Relaxed point defects in InNa5O4 (Pmmn)

Each is one defect in a periodic cell, named by the atoms that it adds and removes. Nearby atoms may have rearranged, and its site needn't be the most stable one. Unless it was free, the lattice is the bulk crystal's, which may come from another functional.

One interstitial Na atom (In16Na81O64, charge +1), relaxed in r2SCAN:
161
Lattice="0 14.7286 0 15.1464 0 0 7.5732 7.3643 -10.9034" pbc="T T T"
O 9.463 7.442 -10.484
O 17.035 7.444 -10.484
O 9.463 10.969 -10.484
O 17.034 10.968 -10.485
O 9.454 14.82 -10.511
O 17.056 14.821 -10.513
O 9.454 18.324 -10.509
O 17.055 18.325 -10.515
Na 7.151 7.289 -9.558
Na 11.759 7.28 -9.617
Na 14.747 7.279 -9.612
Na 19.345 7.293 -9.562
Na 7.15 11.119 -9.559
Na 11.758 11.128 -9.611
Na 14.744 11.128 -9.608
Na 19.344 11.124 -9.562
Na 19.351 14.649 -9.583
Na 7.161 14.653 -9.582
Na 11.78 14.66 -9.581
Na 14.731 14.662 -9.583
Na 7.162 18.492 -9.578
Na 11.781 18.487 -9.581
Na 14.733 18.487 -9.583
Na 19.351 18.492 -9.583
In 9.45 9.205 -9.403
In 17.048 9.206 -9.402
In 9.465 16.572 -9.397
In 17.044 16.573 -9.401
Na 9.452 12.898 -9.267
Na 17.04 12.898 -9.27
Na 9.456 20.245 -9.262
Na 17.046 20.244 -9.264
O 7.708 9.206 -8.25
O 11.234 9.205 -8.308
O 15.267 9.203 -8.304
O 18.791 9.208 -8.253
O 7.696 16.571 -8.287
O 11.235 16.573 -8.273
O 15.271 16.573 -8.276
O 18.813 16.572 -8.292
O 7.451 5.522 -8.084
O 11.488 5.55 -8.083
O 15.016 5.546 -8.083
O 19.054 5.524 -8.09
O 7.448 12.892 -8.089
O 11.487 12.863 -8.085
O 15.016 12.865 -8.085
O 19.049 12.892 -8.089
Na 13.249 9.204 -7.34
Na 5.675 9.204 -7.102
Na 5.682 16.571 -7.132
Na 13.247 16.571 -7.098
In 5.677 5.515 -6.975
In 13.252 5.564 -6.978
In 13.252 12.849 -6.981
In 5.675 12.898 -6.978
Na 7.97 7.428 -6.779
Na 18.534 7.428 -6.781
Na 10.893 7.463 -6.845
Na 15.611 7.458 -6.839
Na 10.895 10.95 -6.844
Na 15.615 10.949 -6.843
Na 7.972 10.99 -6.781
Na 18.532 10.99 -6.78
Na 7.98 14.811 -6.79
Na 10.935 14.793 -6.795
Na 15.563 14.795 -6.796
Na 18.515 14.817 -6.794
Na 7.984 18.328 -6.791
Na 10.935 18.348 -6.792
Na 15.562 18.346 -6.794
Na 18.518 18.331 -6.798
O 5.675 7.276 -5.874
O 5.676 11.136 -5.877
O 13.249 14.599 -5.871
O 5.673 14.657 -5.888
O 5.675 18.483 -5.888
O 13.248 18.543 -5.868
O 13.254 7.356 -5.844
O 13.253 11.057 -5.848
O 9.466 3.59 -5.038
O 17.033 3.594 -5.042
O 9.478 7.421 -5.036
O 17.026 7.423 -5.032
O 9.479 10.988 -5.034
O 17.025 10.992 -5.031
O 9.466 14.816 -5.037
O 17.031 14.817 -5.039
Na 13.247 9.209 -4.493
Na 11.647 7.017 -4.205
Na 14.855 7.039 -4.187
Na 11.65 11.39 -4.198
Na 14.852 11.382 -4.192
Na 4.209 3.744 -4.131
Na 7.134 3.743 -4.13
Na 11.772 3.713 -4.108
Na 14.731 3.728 -4.116
Na 4.187 7.281 -4.125
Na 7.16 7.284 -4.127
Na 4.191 11.12 -4.123
Na 7.161 11.114 -4.127
Na 4.206 14.658 -4.131
Na 7.134 14.66 -4.132
Na 11.771 14.694 -4.112
Na 14.731 14.696 -4.116
In 9.52 9.204 -3.976
In 16.989 9.207 -3.976
In 9.457 16.568 -3.932
In 17.04 16.571 -3.936
Na 9.412 5.472 -3.784
Na 17.086 5.475 -3.778
Na 9.413 12.936 -3.777
Na 17.083 12.938 -3.773
O 11.41 9.203 -3.015
O 15.097 9.209 -3.02
O 3.591 9.203 -2.827
O 7.767 9.203 -2.831
O 3.662 16.569 -2.827
O 7.686 16.569 -2.828
O 11.232 16.572 -2.819
O 15.264 16.574 -2.824
O 3.911 5.517 -2.639
O 7.445 5.518 -2.642
O 11.468 5.471 -2.619
O 15.038 5.475 -2.615
O 3.911 12.887 -2.64
O 7.443 12.889 -2.646
O 11.467 12.941 -2.614
O 15.035 12.942 -2.615
Na 5.674 1.845 -1.664
Na 5.68 9.203 -1.679
Na 13.25 1.848 -1.649
Na 13.26 9.207 -1.561
In 5.678 5.521 -1.529
In 13.251 5.5 -1.518
In 5.678 12.89 -1.532
In 13.251 12.914 -1.515
Na 10.968 7.434 -1.38
Na 15.547 7.432 -1.375
Na 10.97 10.97 -1.379
Na 15.546 10.98 -1.372
Na 3.366 3.604 -1.342
Na 7.986 3.603 -1.344
Na 10.936 3.591 -1.319
Na 15.559 3.588 -1.322
Na 3.373 7.431 -1.335
Na 7.991 7.433 -1.339
Na 3.373 10.976 -1.335
Na 7.989 10.982 -1.343
Na 3.363 14.805 -1.347
Na 7.99 14.807 -1.35
Na 10.939 14.833 -1.319
Na 15.56 14.831 -1.321
O 5.679 3.767 -0.429
O 13.248 3.757 -0.407
O 5.681 7.284 -0.438
O 13.257 7.268 -0.439
O 5.681 11.127 -0.439
O 13.258 11.145 -0.437
O 5.68 14.645 -0.435
O 13.249 14.661 -0.409
